Relaxed crystal structures

CsPbBr3 (Pm-3m), relaxed in HSEsol:
{"group": "Pm-3m", "cell": {"a": 5.88}, "sites": [["Cs", "1a", 0, 0, 0], ["Pb", "1b", 0.5, 0.5, 0.5], ["Br", "3c", 0, 0.5, 0.5]]}

CsPbBr3 (P4/mbm), relaxed in HSEsol:
{"group": "P4/mbm", "cell": {"a": 8.142, "c": 5.909}, "sites": [["Pb", "2a", 0, 0, 0], ["Cs", "2c", 0, 0.5, 0.5], ["Br", "2b", 0, 0, 0.5], ["Br", "4g", 0.1877, 0.6877, 0]]}

CsPbBr3 (P63/mmc), relaxed in HSEsol:
{"group": "P6_3/mmc", "cell": {"a": 7.898, "c": 7.354}, "sites": [["Pb", "2a", 0, 0, 0], ["Cs", "2d", "1/3", "2/3", 0.75], ["Br", "6h", 0.1725, 0.345, 0.25]]}

CsPbBr3 (R-3), relaxed in HSEsol:
{"group": "R-3", "cell": {"a": 8.025, "c": 23.235}, "sites": [["Cs", "6c", 0, 0, 0.3633], ["Pb", "6c", 0, 0, 0.1627], ["Br", "18f", 0.3167, 0.0609, 0.2429]]}

CsPbBr3 (P63mc), relaxed in HSEsol:
{"group": "P6_3mc", "cell": {"a": 7.913, "c": 7.509}, "sites": [["Cs", "2b", "1/3", "2/3", 0], ["Pb", "2a", 0, 0, 0.1631], ["Br", "6c", 0.1705, 0.8295, 0.4037]]}

CsPbBr3 (Cmcm), relaxed in HSEsol:
{"group": "Cmcm", "cell": {"a": 4.456, "b": 14.702, "c": 11.428}, "sites": [["Pb", "4a", 0, 0, 0], ["Cs", "4c", 0, 0.2525, 0.25], ["Br", "4c", 0.5, 0.443, 0.25], ["Br", "8f", 0.5, 0.1356, 0.044]]}

CsPbBr3 (C2/m), relaxed in HSEsol:
{"group": "C2/m", "cell": {"a": 18.282, "b": 4.496, "c": 9.887, "beta": 94.03}, "sites": [["Cs", "4i", 0.3988, 0, 0.6123], ["Pb", "4i", 0.1871, 0, 0.8355], ["Br", "4i", 0.0551, 0, 0.6635], ["Br", "4i", 0.7456, 0, 0.6687], ["Br", "4i", 0.3498, 0, 0.9724]]}

CsPbBr3 (C2/c), relaxed in HSEsol:
{"group": "C2/c", "cell": {"a": 7.834, "b": 13.686, "c": 7.554, "beta": 102.06}, "sites": [["Cs", "4e", 0, 0.326, 0.25], ["Pb", "4a", 0, 0, 0], ["Br", "4e", 0, 0.8297, 0.25], ["Br", "8f", 0.2366, 0.4147, 0.6895]]}

CsPbBr3 (Cmcm), relaxed in HSEsol:
{"group": "Cmcm", "cell": {"a": 5.867, "b": 16.301, "c": 8.527}, "sites": [["Cs", "4c", 0, 0.1943, 0.25], ["Pb", "4c", 0, 0.4863, 0.25], ["Br", "4c", 0, 0.978, 0.25], ["Br", "8f", 0, 0.3682, 0.5192]]}
